Relaxed structures: AgInSnTe4

In AgInSnTe4, one Te atom in 20 was replaced by S, Cl or As. All runs used one cell of 35 atoms, in which the atoms and the lattice relaxed.

AgInSnTe4 (I-4), relaxed in r2SCAN+D3(BJ)-ATM (our DFT code):
{"group": "I-4", "cell": {"a": 6.262, "c": 12.276}, "sites": [["Ag", "2a", 0, 0, 0], ["In", "2c", 0, 0.5, 0.25], ["Sn", "2b", 0, 0, 0.5], ["Te", "8g", 0.2217, 0.275, 0.6366]]}

AgInSnTe4 (I-4), relaxed in LDA (CP2K):
{"group": "I-4", "cell": {"a": 6.135, "c": 12.1}, "sites": [["Ag", "2a", 0, 0, 0], ["In", "2c", 0, 0.5, 0.25], ["Sn", "2b", 0, 0, 0.5], ["Te", "8g", 0.2158, 0.7167, 0.8613]]}

S substituting for Te in AgInSnTe4 (I-4), 1 in 20, relaxed in r2SCAN (our DFT code):
35
Lattice="3.1702 9.4095 -6.1108 9.4455 -3.1392 -6.1482 -9.4516 3.0995 -6.1373" pbc="T T T"
In 0.04 9.377 -15.298
Te 4.572 4.828 -13.912
Te 1.772 7.634 -13.896
Te 8.016 7.655 -13.834
Sn 3.167 3.081 -12.278
Ag -0.007 6.192 -12.261
Sn -3.13 9.403 -12.287
Sn 3.211 9.273 -12.166
Ag 6.188 6.348 -12.141
S 4.613 7.856 -10.728
Te -1.409 1.707 -10.595
Te 4.892 1.681 -10.603
Te 1.466 4.489 -10.582
Te 7.757 4.567 -10.593
Te -1.425 7.976 -10.615
Te -4.843 10.779 -10.581
In 3.178 6.347 -9.297
In 3.162 -0.046 -9.198
In -3.145 6.248 -9.191
Te 4.909 4.628 -7.87
Te -4.888 1.712 -7.841
Te 7.699 1.705 -7.821
Te -7.695 4.515 -7.814
Te -1.379 4.55 -7.789
Te 1.433 8.027 -7.838
Te 1.43 1.618 -7.714
Ag 3.193 3.192 -6.172
Sn 6.302 -0.004 -6.125
Ag -3.123 3.074 -6.139
Sn 0.022 6.308 -6.149
Te 4.58 1.427 -4.475
Te 1.739 4.899 -4.474
Te -1.67 1.351 -4.44
In 0.027 3.148 -3.07
Ag -0.004 0.003 -0.004

S substituting for Te in AgInSnTe4 (I-4), 1 in 20, relaxed in PBEsol (our DFT code):
35
Lattice="3.0943 9.1893 -6.0338 9.2182 -3.0664 -6.0725 -9.2231 3.0265 -6.0594" pbc="T T T"
In 0.028 9.161 -15.102
Te 4.421 4.788 -13.795
Te 1.767 7.378 -13.766
Te 7.855 7.395 -13.698
Sn 3.1 3.006 -12.127
Ag 0 6.049 -12.105
Ag 12.305 6.123 -12.106
Sn -3.049 9.185 -12.126
Ag 6.026 6.193 -12
Sn 3.138 9.06 -12.02
S 4.583 7.692 -10.568
Te -1.299 1.7 -10.421
Te 4.869 1.682 -10.433
Te 1.356 4.337 -10.412
Te 7.479 4.425 -10.424
Te -1.307 7.821 -10.439
Te -4.801 10.491 -10.402
In 3.106 6.19 -9.181
In 3.093 -0.038 -9.086
In -3.065 6.091 -9.077
Te 7.476 1.749 -7.761
Te -4.811 1.76 -7.775
Te 4.828 4.439 -7.798
Te 1.368 7.914 -7.779
Te 1.359 1.669 -7.664
Te -7.48 4.331 -7.748
Te -1.3 4.358 -7.731
Ag -3.045 3.003 -6.063
Ag 3.112 3.115 -6.085
Sn 0.02 6.163 -6.069
Sn 6.151 -0.004 -6.049
Te 4.388 1.353 -4.379
Te 1.779 4.829 -4.373
Te -1.707 1.289 -4.348
In 0.027 3.081 -3.028

S substituting for Te in AgInSnTe4 (I-4), 1 in 20, relaxed in r2SCAN+D3(BJ)-ATM (our DFT code):
35
Lattice="3.1415 9.3296 -6.0782 9.3628 -3.1125 -6.1139 -9.3644 3.0768 -6.0979" pbc="T T T"
In 0.045 9.302 -15.207
Te 4.523 4.808 -13.843
Te 1.775 7.554 -13.826
Te 7.959 7.569 -13.771
Sn 3.142 3.054 -12.21
Ag -0.003 6.143 -12.186
Sn -3.098 9.327 -12.213
Ag 6.132 6.304 -12.065
Sn 3.189 9.201 -12.095
S 4.601 7.816 -10.645
Te -1.37 1.711 -10.517
Te 4.874 1.682 -10.532
Te 1.441 4.439 -10.508
Te 7.67 4.517 -10.524
Te -1.391 7.923 -10.537
Te -4.818 10.675 -10.505
In 3.158 6.294 -9.243
In 3.138 -0.042 -9.145
In -3.118 6.194 -9.138
Te -4.865 1.72 -7.814
Te 7.615 1.712 -7.79
Te -7.614 4.457 -7.784
Te -1.351 4.491 -7.759
Te 4.88 4.568 -7.836
Te 1.411 7.974 -7.806
Te 1.406 1.628 -7.684
Sn 6.248 -0.005 -6.091
Ag -3.099 3.047 -6.11
Ag 3.164 3.167 -6.134
Sn 0.023 6.253 -6.114
Te -1.678 1.331 -4.406
Te 4.515 1.395 -4.439
Te 1.744 4.873 -4.431
In 0.023 3.124 -3.053
Ag -0.003 0.002 -0.003

S substituting for Te in AgInSnTe4 (I-4), 1 in 20, relaxed in HSE06 (VASP):
35
Lattice="3.1701 9.3973 -6.0836 9.4431 -3.1348 -6.1214 -9.453 3.0926 -6.115" pbc="T T T"
In 0.033 9.365 -15.236
Te 4.557 4.81 -13.864
Te 1.771 7.633 -13.849
Te 8.026 7.656 -13.781
Sn 3.164 3.081 -12.223
Ag -0.013 6.183 -12.214
Sn -3.133 9.39 -12.237
Ag 6.193 6.327 -12.105
Sn 3.202 9.258 -12.121
S 4.586 7.837 -10.697
Te 4.876 1.688 -10.551
Te -1.437 7.973 -10.571
Te -1.424 1.71 -10.548
Te 1.468 4.477 -10.533
Te 7.767 4.551 -10.542
Te -4.834 10.754 -10.531
In 3.166 6.339 -9.258
In 3.158 -0.049 -9.16
In -3.143 6.242 -9.154
Te -4.888 1.702 -7.802
Te 7.69 1.691 -7.796
Te -7.688 4.52 -7.778
Te -1.373 4.556 -7.759
Te 4.91 4.64 -7.84
Te 1.421 8.01 -7.805
Te 1.423 1.602 -7.684
Sn 6.302 -0.003 -6.099
Ag -3.116 3.071 -6.103
Ag 3.194 3.182 -6.145
Sn 0.023 6.297 -6.121
Te 1.73 4.897 -4.451
Te -1.655 1.337 -4.412
Te 4.598 1.422 -4.45
In 0.031 3.142 -3.055
Ag -0.004 0.002 -0.002

S substituting for Te in AgInSnTe4 (I-4), 1 in 20, relaxed in LDA (CP2K):
35
Lattice="3.0762 9.1427 -5.9936 9.1695 -3.0503 -6.0284 -9.1688 3.0168 -6.01" pbc="T T T"
In 0.039 9.12 -14.99
Te 4.4 4.762 -13.681
Te 1.773 7.351 -13.657
Te 7.816 7.362 -13.598
Sn 3.085 2.991 -12.04
Ag 0.005 6.027 -12.014
Sn -3.029 9.141 -12.037
Ag 5.979 6.192 -11.893
Sn 3.134 9.017 -11.927
S 4.579 7.69 -10.468
Te 4.84 1.681 -10.363
Te 7.447 4.405 -10.358
Te -1.307 7.791 -10.361
Te -1.29 1.708 -10.344
Te 1.366 4.319 -10.338
Te -4.768 10.435 -10.332
In 3.105 6.167 -9.114
In 3.081 -0.034 -9.02
In -3.052 6.06 -9.013
Te -4.798 1.743 -7.725
Te 7.427 1.735 -7.702
Te -7.428 4.315 -7.696
Te -1.287 4.341 -7.675
Te 4.808 4.416 -7.738
Te 1.354 7.865 -7.722
Te 1.347 1.657 -7.607
Ag 9.165 -3.048 -6.03
Sn 6.116 -0.005 -6.006
Ag -3.033 2.985 -6.027
Ag 3.092 3.098 -6.036
Sn 0.018 6.129 -6.028
Te 4.36 1.327 -4.351
Te -1.693 1.275 -4.325
Te 1.759 4.811 -4.342
In 0.021 3.064 -3.008

Cl substituting for Te in AgInSnTe4 (I-4), 1 in 20, relaxed in r2SCAN (our DFT code):
35
Lattice="3.146 9.5657 -6.2431 9.4125 -3.1451 -6.1899 -9.3986 3.2043 -6.1986" pbc="T T T"
In 0.042 9.648 -15.495
Te 4.501 4.999 -14.102
Te 1.789 7.983 -14.066
Te 7.931 7.972 -14.086
Ag 6.426 6.253 -12.542
Sn 3.163 3.212 -12.434
Ag 0.074 6.503 -12.434
Sn -3.085 9.646 -12.402
Te 4.906 1.822 -10.763
Te 1.394 4.618 -10.792
Te -1.425 1.809 -10.731
Te 7.733 4.665 -10.706
Cl 4.553 7.533 -10.673
Te -1.406 8.183 -10.724
Te -4.826 11.047 -10.738
In 3.124 0.164 -9.327
In -3.154 6.444 -9.342
In 3.094 6.169 -9.17
Te 1.415 1.959 -8.014
Te -4.892 1.795 -7.897
Te -7.705 4.675 -7.922
Te -1.414 4.719 -7.919
Te 1.458 8.085 -7.928
Te 7.695 1.794 -7.841
Te 4.962 4.609 -7.819
Ag -3.102 3.193 -6.256
Sn 0.224 0.123 -6.172
Sn 6.273 0.065 -6.181
Ag -9.383 3.21 -6.202
Ag 3.134 3.213 -6.193
Sn 0.014 6.4 -6.218
Te -1.682 1.475 -4.554
Te 4.531 1.448 -4.509
Te 1.71 4.972 -4.534
In -0.028 3.228 -3.128

Cl substituting for Te in AgInSnTe4 (I-4), 1 in 20, relaxed in PBEsol (our DFT code):
35
Lattice="3.0836 9.3149 -6.1339 9.2015 -3.0702 -6.1056 -9.1866 3.105 -6.1006" pbc="T T T"
In 0.031 9.383 -15.239
Te 4.361 4.933 -13.944
Te 1.791 7.678 -13.878
Te 7.82 7.652 -13.912
Ag 6.269 6.063 -12.35
Ag 0.02 0.036 -12.195
Sn 3.118 3.114 -12.236
Ag 0.073 6.297 -12.235
Sn -3.012 9.391 -12.208
Te 4.899 1.779 -10.552
Te 1.282 4.428 -10.58
Te -1.313 1.779 -10.516
Te 7.475 4.496 -10.491
Cl 4.486 7.374 -10.529
Te -1.289 7.984 -10.522
Te -4.798 10.695 -10.503
In 3.06 0.13 -9.19
In -3.081 6.255 -9.196
In 3 6.017 -9.015
Te 1.364 1.977 -7.928
Te -4.817 1.838 -7.815
Te 7.495 1.819 -7.772
Te 4.898 4.423 -7.756
Te -7.489 4.457 -7.806
Te -1.329 4.502 -7.831
Te 1.381 7.983 -7.843
Sn 0.234 0.103 -6.082
Sn 6.133 0.054 -6.093
Ag -3.013 3.087 -6.15
Ag 3.084 3.143 -6.102
Sn 0.015 6.243 -6.115
Te -1.703 1.368 -4.433
Te 4.35 1.366 -4.406
Te 1.763 4.881 -4.423
In -0.008 3.136 -3.074

Cl substituting for Te in AgInSnTe4 (I-4), 1 in 20, relaxed in r2SCAN+D3(BJ)-ATM (our DFT code):
35
Lattice="3.1126 9.4875 -6.2128 9.3313 -3.1179 -6.1483 -9.3155 3.189 -6.1601" pbc="T T T"
In 0.037 9.584 -15.401
Te 4.442 4.989 -14.029
Te 1.798 7.921 -14.001
Te 7.864 7.891 -14.023
Sn 3.137 3.19 -12.364
Ag 6.349 6.226 -12.449
Ag 0.084 6.473 -12.368
Sn -3.063 9.575 -12.333
Te -1.395 1.821 -10.654
Te 4.885 1.83 -10.686
Te 1.361 4.579 -10.728
Te -1.382 8.133 -10.651
Te -4.812 10.948 -10.665
Te 7.643 4.619 -10.632
Cl 4.573 7.466 -10.554
In 3.096 0.174 -9.271
In -3.141 6.397 -9.293
In 3.066 6.114 -9.107
Te 1.386 1.984 -7.991
Te -4.869 1.811 -7.861
Te -7.628 4.62 -7.896
Te -1.395 4.669 -7.893
Te 1.426 8.041 -7.904
Te 7.616 1.802 -7.803
Te 4.928 4.541 -7.78
Ag -9.3 3.192 -6.162
Ag -3.074 3.173 -6.221
Sn 0.009 6.353 -6.187
Sn 0.251 0.144 -6.131
Sn 6.214 0.067 -6.145
Ag 3.102 3.188 -6.143
Te -1.688 1.448 -4.522
Te 4.456 1.405 -4.467
Te 1.706 4.951 -4.494
In -0.033 3.2 -3.112

Cl substituting for Te in AgInSnTe4 (I-4), 1 in 20, relaxed in HSE06 (VASP):
35
Lattice="3.1458 9.5582 -6.2162 9.4334 -3.1494 -6.1629 -9.4282 3.2046 -6.1827" pbc="T T T"
In 0.017 9.636 -15.449
Te 4.501 4.978 -14.054
Te 1.767 7.972 -14.04
Ag 6.471 6.216 -12.537
Sn 3.16 3.216 -12.378
Ag 0.062 6.49 -12.381
Sn -3.106 9.635 -12.359
Te -1.452 1.812 -10.693
Te 4.891 1.823 -10.721
Te 1.402 4.607 -10.734
Te 7.752 4.644 -10.668
Te -1.432 8.184 -10.684
Te -4.835 11.035 -10.7
Cl 4.499 7.572 -10.633
In 3.128 0.152 -9.293
In -3.162 6.439 -9.303
In 3.095 6.171 -9.134
Te 1.417 1.93 -7.978
Te -4.908 1.78 -7.868
Te -7.722 4.696 -7.889
Te -1.414 4.722 -7.892
Te 1.447 8.06 -7.882
Te 4.823 -1.58 -7.831
Te 7.704 1.781 -7.81
Te 4.971 4.619 -7.796
Sn 0.167 0.123 -6.167
Sn 6.289 0.065 -6.155
Ag -9.411 3.213 -6.183
Ag -3.114 3.194 -6.231
Ag 3.147 3.206 -6.169
Sn 0.01 6.382 -6.187
Te 4.564 1.445 -4.482
Te -1.692 1.476 -4.517
Te 1.698 4.964 -4.51
In -0.031 3.225 -3.105

Cl substituting for Te in AgInSnTe4 (I-4), 1 in 20, relaxed in LDA (CP2K):
35
Lattice="3.0565 9.2705 -6.0976 9.143 -3.0538 -6.0554 -9.1306 3.101 -6.0605" pbc="T T T"
In 0.029 9.349 -15.14
Te 4.322 4.912 -13.831
Te 7.75 7.615 -13.799
Te 1.789 7.658 -13.785
Sn 3.091 3.101 -12.155
Ag 6.159 6.106 -12.194
Ag 0.065 6.283 -12.158
Ag 0.018 0.048 -12.112
Sn -3.003 9.348 -12.133
Te 4.852 1.785 -10.475
Te 1.289 4.428 -10.519
Te -1.296 7.962 -10.455
Te -1.31 1.793 -10.45
Te 7.431 4.477 -10.425
Cl 4.536 7.368 -10.4
Te -4.773 10.642 -10.448
In 3.037 0.129 -9.118
In -3.075 6.231 -9.139
In 3.002 6 -8.962
Te 1.336 1.959 -7.867
Te -4.806 1.824 -7.769
Te -7.437 4.443 -7.77
Te -1.326 4.491 -7.779
Te 1.363 7.939 -7.804
Te 7.435 1.8 -7.716
Te 4.869 4.396 -7.702
Ag -3.01 3.077 -6.114
Ag 3.056 3.128 -6.056
Sn 0.009 6.218 -6.086
Sn 0.248 0.104 -6.031
Sn 6.086 0.052 -6.049
Te 4.313 1.343 -4.376
Te -1.69 1.356 -4.42
Te 1.736 4.871 -4.399
In -0.012 3.118 -3.062

As substituting for Te in AgInSnTe4 (I-4), 1 in 20, relaxed in r2SCAN (our DFT code):
35
Lattice="3.1436 9.4184 -6.1904 9.4163 -3.1132 -6.1572 -9.4029 3.152 -6.1572" pbc="T T T"
In 0.042 9.448 -15.396
Te 4.536 4.907 -13.95
Te 1.756 7.723 -13.981
Te 7.986 7.702 -13.993
Sn -3.143 9.424 -12.363
Sn 3.12 3.148 -12.321
Ag 0.019 6.284 -12.323
Ag 6.203 6.411 -12.234
Sn 3.29 9.307 -12.229
Te 4.862 1.749 -10.656
Te 7.71 4.587 -10.678
Te -1.422 8.039 -10.663
As 4.934 8.04 -10.678
Te -4.856 10.829 -10.678
Te -1.39 1.781 -10.633
Te 1.462 4.596 -10.627
In 3.283 6.448 -9.412
In 3.134 0.032 -9.225
In -3.146 6.31 -9.242
Te -4.896 1.741 -7.852
Te -7.669 4.534 -7.89
Te 4.839 4.595 -7.887
Te 1.411 8.005 -7.895
Te 1.365 1.695 -7.804
Te 7.666 1.739 -7.849
Te -1.409 4.575 -7.845
Sn 6.28 0.014 -6.158
Ag -3.128 3.124 -6.173
Ag 3.131 3.157 -6.201
Sn 0.03 6.301 -6.194
Te -1.694 1.378 -4.522
Te 4.53 1.413 -4.498
Te 1.723 4.879 -4.496
In -0.016 3.129 -3.111
Ag -0.009 0.003 -0.017

As substituting for Te in AgInSnTe4 (I-4), 1 in 20, relaxed in PBEsol (our DFT code):
35
Lattice="3.0477 9.2006 -6.0935 9.1656 -3.041 -6.042 -9.18 3.0837 -6.0863" pbc="T T T"
In 0.021 9.237 -15.168
Te 4.344 4.877 -13.774
Te 7.767 7.43 -13.792
Te 1.727 7.472 -13.806
Sn -3.09 9.204 -12.187
Sn 2.996 3.064 -12.143
Ag -0.014 6.138 -12.142
Ag 5.989 6.267 -12.013
Sn 3.19 9.087 -12.028
Te -1.33 7.896 -10.464
Te -4.842 10.545 -10.49
Te -1.28 1.789 -10.447
Te 4.79 1.766 -10.446
Te 1.327 4.475 -10.416
Te 7.4 4.46 -10.449
As 4.894 7.966 -10.42
In 3.211 6.3 -9.284
In 3.04 0.032 -9.08
In -3.094 6.161 -9.114
Te -7.452 4.328 -7.86
Te -4.831 1.782 -7.795
Te 7.42 1.782 -7.765
Te -1.359 4.387 -7.775
Te 4.738 4.394 -7.8
Te 1.318 7.895 -7.824
Te 1.267 1.737 -7.721
Sn 6.115 0.009 -6.059
Ag -3.081 3.056 -6.09
Ag 3.031 3.079 -6.091
Sn 0.006 6.152 -6.102
Ag 3.044 9.191 -6.118
Te -1.758 1.318 -4.42
Te 4.318 1.335 -4.382
Te 1.749 4.813 -4.383
In -0.02 3.049 -3.071

As substituting for Te in AgInSnTe4 (I-4), 1 in 20, relaxed in r2SCAN+D3(BJ)-ATM (our DFT code):
35
Lattice="3.1186 9.3441 -6.1497 9.3416 -3.0887 -6.1168 -9.3248 3.129 -6.1123" pbc="T T T"
In 0.047 9.378 -15.289
Te 4.49 4.886 -13.867
Te 1.76 7.646 -13.895
Te 7.938 7.619 -13.917
Sn -3.114 9.352 -12.277
Sn 3.094 3.122 -12.239
Ag 0.022 6.235 -12.238
Ag 6.155 6.366 -12.15
Sn 3.272 9.237 -12.142
Te 4.845 1.75 -10.572
Te 7.63 4.539 -10.593
Te -1.389 7.99 -10.575
As 4.922 8.001 -10.585
Te -4.834 10.729 -10.59
Te -1.355 1.783 -10.548
Te 1.438 4.55 -10.538
In 3.264 6.402 -9.35
In 3.111 0.033 -9.163
In -3.122 6.26 -9.182
Te -7.593 4.477 -7.852
Te 1.386 7.959 -7.856
Te -4.87 1.747 -7.812
Te 1.341 1.701 -7.764
Te 7.59 1.746 -7.81
Te -1.383 4.521 -7.806
Te 4.814 4.539 -7.848
Ag 3.107 3.133 -6.159
Sn 0.03 6.251 -6.151
Sn 6.23 0.012 -6.12
Ag -3.103 3.101 -6.133
Te -1.701 1.354 -4.481
Te 4.471 1.381 -4.457
Te 1.728 4.852 -4.451
In -0.018 3.105 -3.09
Ag -0.008 0.002 -0.017

As substituting for Te in AgInSnTe4 (I-4), 1 in 20, relaxed in HSE06 (VASP):
35
Lattice="3.1413 9.4101 -6.1778 9.4145 -3.1044 -6.1328 -9.3913 3.1598 -6.1261" pbc="T T T"
In 0.052 9.458 -15.337
Te 8.001 7.713 -13.963
Te 4.527 4.905 -13.898
Te 1.768 7.736 -13.935
Sn 3.127 3.152 -12.27
Ag 0.027 6.297 -12.273
Sn -3.132 9.427 -12.314
Ag 6.229 6.403 -12.208
Sn 3.289 9.318 -12.194
As 4.922 8.032 -10.651
Te -1.389 1.806 -10.578
Te 4.858 1.77 -10.604
Te 1.474 4.592 -10.586
Te 7.72 4.579 -10.635
Te -1.425 8.056 -10.611
Te -4.84 10.82 -10.639
In 3.277 6.448 -9.369
In 3.139 0.044 -9.187
In -3.14 6.318 -9.207
Te -7.65 4.543 -7.872
Te 4.845 4.603 -7.868
Te 1.397 7.993 -7.875
Te -4.895 1.741 -7.816
Te 1.361 1.695 -7.779
Te 7.656 1.732 -7.822
Te -1.401 4.588 -7.824
Ag 3.135 3.162 -6.178
Sn 0.031 6.298 -6.174
Sn 6.281 0.019 -6.132
Ag -3.118 3.133 -6.143
Te -1.683 1.374 -4.497
Te 4.533 1.402 -4.478
Te 1.712 4.888 -4.475
In -0.014 3.131 -3.1
Ag -0.006 0.008 -0.017

As substituting for Te in AgInSnTe4 (I-4), 1 in 20, relaxed in LDA (CP2K):
35
Lattice="3.042 9.1558 -6.0517 9.1366 -3.0291 -6.0107 -9.1378 3.0681 -6.033" pbc="T T T"
In 0.031 9.19 -15.059
Te 4.343 4.839 -13.681
Te 1.739 7.442 -13.702
Te 7.762 7.397 -13.705
Sn 3.004 3.048 -12.061
Ag -0.001 6.108 -12.054
Sn -3.065 9.161 -12.094
Ag 5.981 6.244 -11.933
Sn 3.196 9.048 -11.944
Te -1.277 1.781 -10.374
Te 4.78 1.753 -10.384
Te 7.39 4.427 -10.39
Te -1.32 7.859 -10.392
As 4.876 7.923 -10.36
Te -4.804 10.483 -10.41
Te 1.346 4.442 -10.35
In 3.204 6.272 -9.215
In -3.077 6.124 -9.055
In 3.039 0.028 -9.021
Te -7.415 4.318 -7.787
Te 1.316 7.847 -7.762
Te 1.27 1.72 -7.667
Te -4.813 1.763 -7.733
Te 7.387 1.767 -7.714
Te -1.339 4.372 -7.718
Te 4.731 4.384 -7.742
Sn 0.01 6.122 -6.058
Ag 3.038 9.148 -6.069
Sn 6.094 0.006 -6.025
Ag -3.059 3.04 -6.048
Ag 3.027 3.066 -6.048
Te -1.732 1.306 -4.394
Te 4.306 1.307 -4.361
Te 1.738 4.794 -4.354
In -0.02 3.041 -3.042
